Relaxed surfaces of Nb2Au3 (I4/mmm)

Miller indices refer to the conventional cell with roughly a = 2.9 Å, c = 20.8 Å. A slab's termination, or an adsorbate's site, needn't be the most stable one. Unless it was free, the lattice is the bulk crystal's, which may come from another functional.

A (001) slab (3 Au and 2 Nb atoms), relaxed in RPBE:
5
Lattice="2.9457 0 0 0 2.9457 0 0 0 22.9905" pbc="T T F"
Au 0 0 7.423
Nb 1.473 1.473 9.407
Au 0 0 11.495
Nb 1.473 1.473 13.584
Au 0 0 15.567

A (001) slab with H added as an adsorbate (12 Au, 1 H and 8 Nb atoms), relaxed in RPBE with the first 12 atoms held:
21
Lattice="5.8915 0 0 0 5.8915 0 0 0 22.9905" pbc="T T F"
Au 0 0 6.173
Au 2.946 0 6.173
Au 0 2.946 6.173
Au 2.946 2.946 6.173
Nb 1.473 1.473 8.157
Nb 4.419 1.473 8.157
Nb 1.473 4.419 8.157
Nb 4.419 4.419 8.157
Au 0 0 10.245
Au 2.946 0 10.245
Au 0 2.946 10.245
Au 2.946 2.946 10.245
Nb 1.471 1.473 12.302
Nb 4.42 1.473 12.302
Nb 1.389 4.419 12.372
Nb 4.502 4.419 12.372
Au 2.946 2.955 14.303
Au 2.946 5.883 14.303
Au 0 0.045 14.397
Au 0 2.901 14.397
H 0 1.473 15.576

A (001) slab with H added as an adsorbate (12 Au, 1 H and 8 Nb atoms), relaxed in RPBE with the first 12 atoms held:
21
Lattice="5.8915 0 0 0 5.8915 0 0 0 22.9905" pbc="T T F"
Au 0 0 6.173
Au 2.946 0 6.173
Au 0 2.946 6.173
Au 2.946 2.946 6.173
Nb 1.473 1.473 8.157
Nb 4.419 1.473 8.157
Nb 1.473 4.419 8.157
Nb 4.419 4.419 8.157
Au 0 0 10.245
Au 2.946 0 10.245
Au 0 2.946 10.245
Au 2.946 2.946 10.245
Nb 1.434 1.434 12.325
Nb 4.456 1.437 12.325
Nb 1.437 4.456 12.325
Nb 4.46 4.46 12.326
Au 2.945 0.002 14.318
Au 0.002 2.945 14.318
Au 2.948 2.948 14.278
Au 0.001 0.001 14.477
H 0.011 0.011 16.127

A (001) slab with Cl added as an adsorbate (12 Au, 1 Cl and 8 Nb atoms), relaxed in RPBE with the first 12 atoms held:
21
Lattice="5.8915 0 0 0 5.8915 0 0 0 22.9905" pbc="T T F"
Au 0 0 6.173
Au 2.946 0 6.173
Au 0 2.946 6.173
Au 2.946 2.946 6.173
Nb 1.473 1.473 8.157
Nb 4.419 1.473 8.157
Nb 1.473 4.419 8.157
Nb 4.419 4.419 8.157
Au 0 0 10.245
Au 2.946 0 10.245
Au 0 2.946 10.245
Au 2.946 2.946 10.245
Nb 1.46 4.419 12.311
Nb 4.431 4.419 12.311
Nb 1.407 1.473 12.354
Nb 4.484 1.473 12.354
Au 2.946 0.008 14.299
Au 2.946 2.937 14.299
Au 0 0.005 14.393
Au 0 2.94 14.393
Cl 0 4.419 16.533

A (001) slab with Cl added as an adsorbate (12 Au, 1 Cl and 8 Nb atoms), relaxed in RPBE with the first 12 atoms held:
21
Lattice="5.8915 0 0 0 5.8915 0 0 0 22.9905" pbc="T T F"
Au 0 0 6.173
Au 2.946 0 6.173
Au 0 2.946 6.173
Au 2.946 2.946 6.173
Nb 1.473 1.473 8.157
Nb 4.419 1.473 8.157
Nb 1.473 4.419 8.157
Nb 4.419 4.419 8.157
Au 0 0 10.245
Au 2.946 0 10.245
Au 0 2.946 10.245
Au 2.946 2.946 10.245
Nb 1.473 1.473 12.281
Nb 4.419 1.473 12.324
Nb 1.473 4.419 12.324
Nb 4.419 4.419 12.4
Au 2.948 2.948 14.347
Au 5.889 2.948 14.347
Au 2.948 5.889 14.347
Au 5.889 5.889 14.347
Cl 1.473 1.473 16.349

A (001) slab with Cl added as an adsorbate (12 Au, 1 Cl and 8 Nb atoms), relaxed in RPBE with the first 12 atoms held:
21
Lattice="5.8915 0 0 0 5.8915 0 0 0 22.9905" pbc="T T F"
Au 0 0 6.173
Au 2.946 0 6.173
Au 0 2.946 6.173
Au 2.946 2.946 6.173
Nb 1.473 1.473 8.157
Nb 4.419 1.473 8.157
Nb 1.473 4.419 8.157
Nb 4.419 4.419 8.157
Au 0 0 10.245
Au 2.946 0 10.245
Au 0 2.946 10.245
Au 2.946 2.946 10.245
Nb 1.451 1.451 12.326
Nb 4.44 1.451 12.326
Nb 1.451 4.44 12.326
Nb 4.44 4.44 12.326
Au 2.946 0 14.324
Au 0 2.946 14.324
Au 2.946 2.946 14.3
Au 0 0 14.415
Cl 0 0 16.816
